Relaxed structures from a DFT study of the aqueous equilibrium [La(HO2)2(H2O)5]⁺ + HO2⁻ ⇌ [La(HO2)3(H2O)3] + 2 H2O; ligand, in any protonation state: peroxide

They can include metastable forms and fragments. Learned potentials proposed many of the starting structures.

A dissolved species (17 H, 1 La and 13 O atoms, singlet), relaxed in B3LYP-D4 in a continuum of water:
31
pbc="F F F"
La -0.204 0.113 0.064
O 1.544 0.321 -2.093
O 1.789 -1.047 -2.542
O 0.906 0.064 2.288
O 2.362 0.187 2.2
O -1.847 0.182 2.155
O -1.344 1.164 3.12
O 1.955 1.837 0.024
O 1.883 -1.672 0.099
O -0.739 -1.746 -1.821
O -0.952 2.589 0.817
O -2.928 0.324 -0.206
O -0.714 1.551 -2.272
O -1.084 -2.176 1.365
H 2.364 -0.943 -3.318
H 2.578 -0.561 1.605
H -0.377 0.936 3.121
H 2.372 1.414 0.808
H 2.249 1.306 -0.752
H 1.62 -2.578 0.32
H 2.097 -1.681 -0.86
H 0.09 -1.667 -2.345
H -1.449 -1.47 -2.421
H -0.173 3.165 0.831
H -1.137 2.377 1.763
H -3.386 -0.517 -0.361
H -2.872 0.416 0.782
H -1.422 1.133 -2.785
H 0.128 1.069 -2.527
H -1.455 -1.494 1.985
H -1.856 -2.597 0.956

A dissolved species (15 H, 1 La and 12 O atoms, singlet), relaxed in B3LYP-D4 in a continuum of water:
28
pbc="F F F"
La -0.303 0.142 -0.007
O -0.942 2.41 1.016
O 0.089 2.93 1.919
O -2.609 0.505 -0.8
O -3.441 -0.692 -0.615
O 1.064 -0.217 -2.138
O 1.413 -1.636 -2.245
O 0.666 0.374 2.475
O 2.395 1.19 -0.347
O -0.319 2.505 -1.513
O -1.921 -1.317 1.567
O 1.404 -1.902 0.491
O -1.12 -2.157 -1.34
H 0.587 2.803 -1.683
H 0.613 1.36 2.527
H -1.14 -2.937 -0.764
H 1.71 -2.038 -0.431
H 3.019 0.666 0.178
H -2.138 -0.867 2.398
H 1.931 -1.683 -3.066
H -0.43 3.435 2.567
H -2.95 -1.36 -1.133
H 1.606 0.156 2.571
H -0.529 2.802 -0.582
H 2.189 -1.621 0.985
H -2.718 -1.218 0.994
H -0.307 -2.258 -1.88
H 2.18 0.626 -1.142

A dissolved species (11 H, 1 La and 10 O atoms, singlet), relaxed in B3LYP-D4 in a continuum of water:
22
pbc="F F F"
La -0.023 -0.313 -0.688
O -1.295 1.878 0.28
O -0.964 2.105 1.686
O -2.373 -0.368 -1.288
O -3.194 0.09 -0.155
O 1.119 -0.982 -2.751
O 2.237 -1.915 -2.588
O 1.115 0.41 1.58
O 0.696 2.196 -1.372
O -1.48 -1.498 1.264
O 1.325 -2.528 -0.134
H 1.537 2.513 -1.009
H 0.456 1.109 1.829
H 1.889 -2.515 -0.947
H -1.269 -1.205 2.163
H 3.016 -1.333 -2.599
H -1.706 1.692 2.161
H -2.672 0.896 0.129
H 1.965 0.869 1.493
H -0.002 2.424 -0.694
H 1.937 -2.5 0.617
H -2.312 -1.026 1.023

A dissolved species (9 H, 1 La and 9 O atoms, singlet), relaxed in B3LYP-D4 in a continuum of water:
19
pbc="F F F"
La 0.888 -0.16 -0.395
O 2.828 -1.629 -0.315
O 2.09 -2.248 -1.435
O -2.134 -0.775 0.866
O -0.791 -1.273 1.178
O 1.163 1.425 -2.231
O 1.862 2.161 -1.158
O 1.096 0.222 2.296
O -1.285 -0.903 -1.754
O -1.059 1.686 0.285
H 0.887 1.116 2.609
H -1.919 -0.922 -1.004
H -1.69 1.033 0.657
H 1.24 2.874 -0.928
H -2.711 -1.286 1.458
H 1.747 -3.076 -1.054
H 0.229 -0.26 2.263
H -0.811 2.253 1.031
H -1.63 -0.238 -2.369

A dissolved species (13 H, 1 La and 11 O atoms, singlet), relaxed in B3LYP-D4 in a continuum of water:
25
pbc="F F F"
La 0.229 -0.149 -0.485
O 1.244 1.845 1.946
O 1.031 2.026 0.501
O -0.91 -0.735 2.836
O -0.967 0.45 1.983
O -0.758 -1.618 -2.513
O 0.53 -0.955 -2.794
O 2.637 0.935 -1.273
O 2.16 -0.65 1.307
O -0.397 -2.373 0.776
O -0.298 1.664 -2.488
O -2.402 0.323 -0.156
H 0.392 1.365 2.188
H -1.771 -0.726 3.287
H -1.398 -1.11 -3.042
H 2.338 1.578 -0.574
H 2.593 1.423 -2.109
H 2.079 0.215 1.777
H 1.901 -1.318 1.959
H -0.691 -1.979 1.637
H -1.171 -2.832 0.416
H -1.238 1.828 -2.659
H -0.054 0.913 -3.072
H -2.953 -0.467 -0.259
H -2.124 0.345 0.811

A dissolved species (15 H, 1 La and 12 O atoms, singlet), relaxed in B3LYP-D4 in a continuum of water:
28
pbc="F F F"
La 0.051 -0.034 0.003
O 1.696 -1.93 2.353
O 1.911 -0.672 1.637
O -2.291 2.288 -1.004
O -1.11 2.303 -0.146
O -2.504 -0.382 -0.658
O -1.611 -0.782 -1.758
O 0.364 0.896 -2.584
O 1.511 2.261 0.123
O 0.196 -2.661 -1.106
O -0.905 -1.874 1.681
O 2.659 -0.658 -0.855
O -1.014 1.221 2.218
H 0.844 -2.71 -1.825
H 1.016 0.39 -3.092
H -1.327 1.824 1.488
H 0.706 2.775 -0.106
H 2.695 -0.795 0.134
H -0.034 -2.105 2.091
H 1.895 -1.691 3.274
H -2.918 2.856 -0.525
H -2.692 0.57 -0.864
H -0.484 0.413 -2.701
H 1.752 2.548 1.018
H -0.613 -2.267 -1.515
H -1.184 -2.672 1.206
H -1.805 0.76 2.538
H 3.197 0.13 -1.025

A dissolved species (7 H, 1 La and 8 O atoms, singlet), relaxed in B3LYP-D4 in a continuum of water:
16
pbc="F F F"
La -0.074 0.761 -0.175
O -1.57 0.863 -2.356
O -1.894 1.89 -1.342
O -1.02 1.044 2.31
O -0.372 2.243 1.74
O 1.857 -0.233 -1.757
O 1.932 1.213 -1.467
O 1.684 -0.447 1.527
O -1.133 -1.651 -0.024
H 1.3 -0.919 2.283
H -0.807 -2.298 -0.671
H -0.378 0.731 2.971
H -2.323 0.249 -2.306
H 1.579 -0.262 -2.688
H -1.075 -2.101 0.834
H 2.294 -1.082 1.121

A dissolved species (13 H, 1 La and 11 O atoms, singlet), relaxed in B3LYP-D4 in a continuum of water:
25
pbc="F F F"
La 0.016 -0.388 0.296
O -3.294 -1.132 -0.595
O -2.319 -1.924 0.176
O 3.11 0.81 -0.161
O 2.42 0.266 1.01
O -0.021 -1.96 2.404
O 0.546 -2.582 1.192
O -1.272 -0.42 -2.029
O 0.763 1.863 -1.061
O -2.301 0.848 0.767
O 1.806 -1.221 -1.52
O 0.492 1.524 2.204
H -2.19 -2.719 -0.369
H 3.988 1.047 0.18
H -0.898 -2.375 2.485
H -2.189 -0.638 -1.642
H -1.352 0.453 -2.441
H 1.721 1.81 -0.848
H 0.451 2.675 -0.633
H -2.874 0.214 0.222
H -2.378 1.714 0.34
H 1.554 -1.04 -2.438
H 2.534 -0.594 -1.321
H 0.27 2.42 1.909
H 1.418 1.35 1.871

A dissolved species (11 H, 1 La and 10 O atoms, singlet), relaxed in B3LYP-D4 in a continuum of water:
22
pbc="F F F"
La -0.556 0.098 -0.448
O -0.424 -2.16 -1.925
O -1.77 -1.733 -1.495
O 1.619 -1.928 1.205
O 0.241 -1.479 1.427
O -0.296 2.759 -0.598
O -1.656 2.271 -0.294
O 2.112 0.077 -0.512
O -2.615 -0.314 1.204
O 0.255 1.023 2.232
O -0.199 0.761 -3.006
H -0.23 -2.913 -1.34
H 2 -1.921 2.099
H 0.019 3.093 0.26
H 2.518 0.868 -0.125
H 2.219 -0.638 0.164
H -2.663 -1.219 1.551
H -2.612 0.255 1.991
H 1.152 1.387 2.194
H 0.369 0.031 2.153
H 0.227 0.101 -3.576
H 0.291 1.583 -3.162

A dissolved species (7 H, 1 La and 8 O atoms, singlet), relaxed in B3LYP-D4 in a continuum of water:
16
pbc="F F F"
La -0.382 0.028 -0.264
O -0.04 -2.586 -0.501
O -0.804 -1.953 -1.596
O -2.392 -0.627 1.346
O -2.28 0.813 1.035
O -0.778 2.349 -1.49
O -0.95 1.161 -2.353
O 1.262 -0.538 1.802
O 2.061 0.808 -0.977
H 1.395 0.156 2.467
H 2.714 0.922 -0.268
H -1.689 2.66 -1.347
H 0.819 -2.788 -0.912
H 2.132 1.61 -1.52
H -2.09 -0.685 2.269
H 1.022 -1.329 2.31

A dissolved species (13 H, 1 La and 11 O atoms, singlet), relaxed in B3LYP-D4 in a continuum of water:
25
pbc="F F F"
La -0.333 -0.107 -0.016
O -1.599 2.03 -0.781
O -1.343 3.19 0.077
O -1.074 -2.385 0.533
O 0.118 -3.252 0.588
O 1.135 -1.736 -1.313
O 2.566 -1.543 -1.068
O -1.507 -0.518 -2.377
O 1.182 -1.154 1.989
O 2.052 1.006 -0.385
O -0.354 1.617 2.012
O -3.046 0.224 0.455
H -0.66 3.679 -0.413
H 0.638 -2.892 -0.193
H 2.956 -1.693 -1.945
H -0.907 -0.937 -3.015
H -1.818 0.291 -2.815
H 2.137 -1.029 1.878
H 1.009 -2.085 1.713
H 2.525 0.172 -0.63
H 2.499 1.342 0.407
H 0.505 1.859 2.39
H -0.652 2.4 1.485
H -2.78 1.093 0.04
H -3.249 0.427 1.381

A dissolved species (15 H, 1 La and 12 O atoms, singlet), relaxed in B3LYP-D4 in a continuum of water:
28
pbc="F F F"
La -0.195 -0.105 0.005
O 0.22 -2.609 0.211
O 0.441 -3.28 -1.072
O -1.652 0.787 1.89
O -0.856 1.432 2.938
O 0.669 1.32 -1.959
O 0.868 2.73 -1.612
O 2.458 -0.224 -0.832
O 0.997 2.152 0.979
O 0.963 -0.579 2.388
O -2.278 1.62 -0.49
O -2.308 -1.879 0.348
O -0.796 -1.25 -2.322
H 1.407 -3.246 -1.175
H -0.252 2.003 2.417
H 1.694 2.955 -2.073
H 2.036 0.428 -1.462
H 2.646 -1.015 -1.361
H 1.905 2.007 1.284
H 1.073 2.591 0.092
H 0.764 -1.464 2.731
H 0.409 0.042 2.915
H -3.117 1.237 -0.787
H -2.306 1.594 0.504
H -1.507 -2.469 0.377
H -2.636 -1.836 1.26
H -0.329 -2.103 -2.138
H -0.318 -0.839 -3.058

A dissolved species (9 H, 1 La and 9 O atoms, singlet), relaxed in B3LYP-D4 in a continuum of water:
19
pbc="F F F"
La 0.054 -0.708 0.153
O 0.212 -3.124 -0.884
O -1.156 -2.564 -0.872
O 1.541 0.293 -1.588
O 1.078 1.655 -1.896
O 0.948 -1.32 2.345
O 2.192 -1.383 1.55
O 0.593 1.882 0.796
O -1.51 0.856 -1.419
O -2.02 -0.132 1.715
H 0.186 -3.808 -0.192
H 1.714 1.966 -2.561
H 2.682 -0.59 1.829
H -0.152 2.432 1.083
H 0.811 2.187 -0.111
H -0.773 1.318 -1.874
H -1.978 0.371 -2.116
H -2.614 0.57 1.408
H -1.807 0.099 2.633

A dissolved species (11 H, 1 La and 10 O atoms, singlet), relaxed in B3LYP-D4 in a continuum of water:
22
pbc="F F F"
La 0.502 -0.21 0.113
O -0.11 -2.518 -0.489
O -1.331 -2.637 -1.296
O -0.948 1.917 0.108
O -2.102 1.794 -0.789
O 2.904 -0.501 0.026
O 2.616 -1.646 0.91
O -1.101 -0.88 2.141
O 1.358 2.152 -1.134
O 1.228 1.23 2.264
O -0.796 -0.127 -2.196
H -1.102 -3.339 -1.928
H -2.162 2.677 -1.19
H 2.723 -2.418 0.327
H -1.74 -1.572 1.91
H -1.636 -0.148 2.487
H 1.299 2.107 -2.1
H 0.431 2.35 -0.817
H 0.591 1.274 2.994
H 2.065 0.962 2.676
H -1.222 -1.01 -2.1
H -1.464 0.542 -1.917

A dissolved species (11 H, 1 La and 10 O atoms, singlet), relaxed in B3LYP-D4 in a continuum of water:
22
pbc="F F F"
La 0.288 0.053 -0.355
O 2.393 -1.018 -1.595
O 1.18 -1.84 -1.779
O -1.169 2.003 1.847
O -0.699 0.61 1.92
O 2.045 1.756 0.63
O 0.863 2.43 0.064
O -1.842 -1.393 0.626
O -2.011 1.406 -0.736
O 1.386 -1.561 1.443
O -0.185 0.06 -3.063
H 2.926 -1.541 -0.971
H -0.429 2.422 1.333
H 1.916 1.833 1.593
H -1.599 -2.229 1.052
H -1.728 -0.695 1.326
H -2.781 0.827 -0.842
H -2.08 1.767 0.176
H 1.061 -1.415 2.346
H 1.275 -2.511 1.283
H 0.281 -0.809 -2.964
H -1.091 -0.155 -3.334

A dissolved species (7 H, 1 La and 8 O atoms, singlet), relaxed in B3LYP-D4 in a continuum of water:
16
pbc="F F F"
La 0.457 -0.044 -0.324
O 2.486 -0.603 -1.901
O 2.548 0.739 -1.287
O 0.619 -1.816 1.409
O 0.225 -2.624 0.239
O -1.253 -0.151 -2.046
O -1.481 1.236 -1.592
O -1.534 -0.203 1.659
O 0.793 2.011 1.323
H 2.262 -0.419 -2.831
H -0.696 -2.877 0.431
H -2.318 1.179 -1.097
H -2.372 -0.598 1.377
H -0.947 -0.965 1.886
H 1.215 2.812 0.973
H -0.003 2.324 1.782

A dissolved species (5 H, 1 La and 7 O atoms, singlet), relaxed in B3LYP-D4 in a continuum of water:
13
pbc="F F F"
La -0.126 0.48 0.597
O -2.323 0.568 1.602
O -2.627 -0.442 0.569
O 0.591 1.992 -1.477
O 0.39 2.708 -0.201
O 1.474 -0.053 2.328
O 1.534 -1.338 1.602
O -0.096 -1.215 -1.43
H -3.167 0.048 -0.076
H 1.557 1.999 -1.592
H 2.405 -1.313 1.168
H 0.759 -1.315 -1.878
H -0.371 -2.12 -1.211

A dissolved species (3 H, 1 La and 6 O atoms, singlet), relaxed in B3LYP-D4 in a continuum of water:
10
pbc="F F F"
La -0.475 -0.435 0.678
O 0.828 1.799 0.963
O -0.159 1.546 2.032
O -2.228 -0.377 -0.989
O -1.124 0.248 -1.743
O 1.692 -1.755 0.068
O 0.848 -2.43 1.074
H -1.381 1.186 -1.796
H 0.424 2.518 0.444
H 1.576 -2.299 -0.731

A dissolved species (11 H, 1 La and 10 O atoms, singlet), relaxed in B3LYP-D4 in a continuum of water:
22
pbc="F F F"
La 0.026 0.344 -0.247
O -1.583 1.854 0.906
O -2.334 2.745 0.012
O -0.379 -1.459 -1.937
O -0.292 -2.771 -1.275
O 0.111 2.078 -1.95
O -1.271 1.607 -2.183
O 1.642 -1.769 0.367
O 0.498 0.365 2.409
O -1.74 -1.526 0.707
O 2.468 1.373 -0.072
H 2.545 -1.692 0.024
H -1.935 3.614 0.181
H -1.606 -1.805 1.625
H -0.161 0.899 2.882
H 2.806 1.785 -0.883
H -1.801 2.174 -1.565
H -0.412 -3.401 -2.004
H 1.191 -2.416 -0.219
H 0.473 -0.504 2.841
H -1.426 -2.276 0.157
H 3.177 0.781 0.225

A dissolved species (9 H, 1 La and 9 O atoms, singlet), relaxed in B3LYP-D4 in a continuum of water:
19
pbc="F F F"
La -0.18 0.223 -0.23
O -0.217 2.443 0.812
O -0.109 2.859 -0.601
O 0.102 0.194 -2.876
O 1.346 -0.07 -2.126
O -2.737 0.545 -0.869
O -2.35 -0.854 -0.601
O 2.308 0.193 0.824
O -0.659 -0.252 2.392
O 0.286 -2.397 0.251
H 0.812 3.165 -0.678
H -0.141 -0.679 -3.231
H -2.841 0.574 -1.836
H 2.324 0.279 1.79
H 2.82 -0.61 0.638
H -0.835 0.557 2.898
H -1.448 -0.802 2.523
H 0.491 -2.604 1.176
H 1.03 -2.762 -0.254

A dissolved species (9 H, 1 La and 9 O atoms, singlet), relaxed in B3LYP-D4 in a continuum of water:
19
pbc="F F F"
La -0.129 -0.23 -0.201
O -0.298 1.287 -2.346
O -1.612 0.943 -1.765
O 0.713 -0.225 2.151
O 0.489 -1.673 1.983
O 0.874 -1.985 -1.567
O -0.46 -2.583 -1.363
O 2.559 0.265 0.192
O -0.008 2.34 0.622
O -2.531 -0.634 0.88
H -2.524 -0.73 1.846
H 2.26 0.202 1.129
H 0.062 2.989 -0.096
H 1.387 -2.04 1.912
H 0.716 2.558 1.229
H -0.893 -2.481 -2.228
H -3.181 0.064 0.703
H -0.255 0.744 -3.153
H 2.831 1.188 0.071

A dissolved species (9 H, 1 La and 9 O atoms, singlet), relaxed in B3LYP-D4 in a continuum of water:
19
pbc="F F F"
La -0.143 0.433 -0.288
O -2.415 1.239 -1.348
O -2.309 1.482 0.105
O 0.434 -0.771 -2.615
O -0.173 -1.669 -1.618
O 1.99 1.968 -0.411
O 0.883 2.439 -1.27
O 0.232 1.09 2.259
O -1.455 -1.415 1.24
O 1.661 -1.618 0.373
H -3.05 0.504 -1.412
H 1.365 -1.053 -2.648
H 2.011 2.617 0.314
H 1.147 1.278 2.52
H -0.088 0.445 2.91
H -2.392 -1.188 1.346
H -1.458 -2.314 0.876
H 2.573 -1.475 0.078
H 1.186 -1.989 -0.41

A dissolved species with 12 outer waters (33 H, 1 La and 21 O atoms, singlet), relaxed in B3LYP-D4 in a continuum of water:
55
pbc="F F F"
La 0.105 0.349 -0.455
O -0.546 2.431 0.727
O 0.119 3.036 -0.432
O 1.035 0.185 -2.946
O 2.065 0.528 -1.954
O -2.127 0.785 -1.773
O -2.068 -0.594 -1.261
O 2.182 0.458 1.224
O -0.863 -0.544 1.891
O 0.932 -2.194 -0.284
H 1.03 3.222 -0.076
H 1.145 -0.794 -3.066
H -1.955 0.688 -2.747
H 1.855 0.43 2.151
H 2.769 -0.322 1.093
H -0.42 -0.083 2.64
H -1.806 -0.259 1.84
H 0.367 -2.716 0.337
H 1.842 -2.197 0.093
O 0.83 0.728 3.626
H 0.735 1.713 3.558
H 1.066 0.532 4.545
O 3.91 -1.311 -2.149
H 3.246 -0.546 -2.116
H 4.722 -0.95 -2.536
O 0.578 3.321 2.924
H 0.027 3.979 3.373
H 0.078 3.051 2.09
O -3.388 0.019 1.018
H -2.973 -0.272 0.157
H -3.408 1.005 0.96
O -1.448 0.425 -4.413
H -0.519 0.652 -4.231
H -1.476 -0.551 -4.263
O -1.524 -2.154 -3.407
H -1.709 -1.649 -2.568
H -0.579 -2.379 -3.363
O -0.806 -3.241 1.537
H -0.418 -3.723 2.283
H -0.871 -2.301 1.835
O -3.167 2.764 0.765
H -2.165 2.721 0.725
H -3.369 3.286 1.555
O 2.54 3.203 0.83
H 2.124 3.49 1.666
H 2.581 2.224 0.927
O 3.545 -1.804 0.474
H 3.861 -1.682 -0.46
H 4.175 -2.396 0.911
O -5.922 -0.999 1.266
H -5.004 -0.636 1.195
H -5.959 -1.403 2.146
O 1.425 -2.542 -2.94
H 2.394 -2.414 -2.948
H 1.209 -2.567 -1.976

A dissolved species with 12 outer waters (33 H, 1 La and 21 O atoms, singlet), relaxed in B3LYP-D4 in a continuum of water:
55
pbc="F F F"
La -0.187 -0.025 0.214
O -0.106 2.257 1.203
O -0.155 2.618 -0.218
O 0.428 -0.164 -2.343
O 1.588 -0.419 -1.483
O -2.663 0.537 -0.552
O -2.427 -0.908 -0.458
O 2.08 -0.259 1.619
O -1.381 -0.343 2.647
O 0.123 -2.62 0.797
H 0.772 2.935 -0.404
H 0.22 -1.058 -2.74
H -2.635 0.707 -1.533
H 2.319 0.641 1.938
H 1.823 -0.776 2.41
H -1.689 0.565 2.886
H -2.202 -0.864 2.475
H 0.446 -2.609 1.723
H 0.887 -2.893 0.228
O 0.72 -1.874 3.422
H 0.735 -2.262 4.309
H -0.091 -1.313 3.367
O 3.343 1.403 -2.163
H 2.696 0.67 -1.913
H 4.219 1.065 -1.925
O -3.513 -1.797 1.728
H -4.44 -1.545 1.843
H -3.216 -1.414 0.84
O -2.846 -1.945 -2.828
H -3.633 -2.509 -2.862
H -2.76 -1.617 -1.878
O 2.377 2.445 2.052
H 1.399 2.46 1.812
H 2.469 2.949 2.873
O 2.43 3.381 -0.569
H 2.662 3.141 0.355
H 2.827 2.668 -1.139
O -2.161 2.28 2.839
H -1.914 2.821 3.603
H -1.439 2.43 2.161
O 2.116 -2.997 -1.014
H 1.963 -2.043 -1.273
H 3.003 -3.015 -0.624
O -0.262 -2.54 -3.361
H -0.111 -2.602 -4.316
H -1.242 -2.447 -3.256
O -2.523 0.774 -3.265
H -2.687 -0.19 -3.366
H -1.578 0.882 -3.458
O 3.298 5.896 -1.295
H 4.255 5.913 -1.148
H 3.021 4.987 -1.024
O -2.204 -4.185 0.951
H -1.351 -3.71 0.843
H -2.806 -3.483 1.271
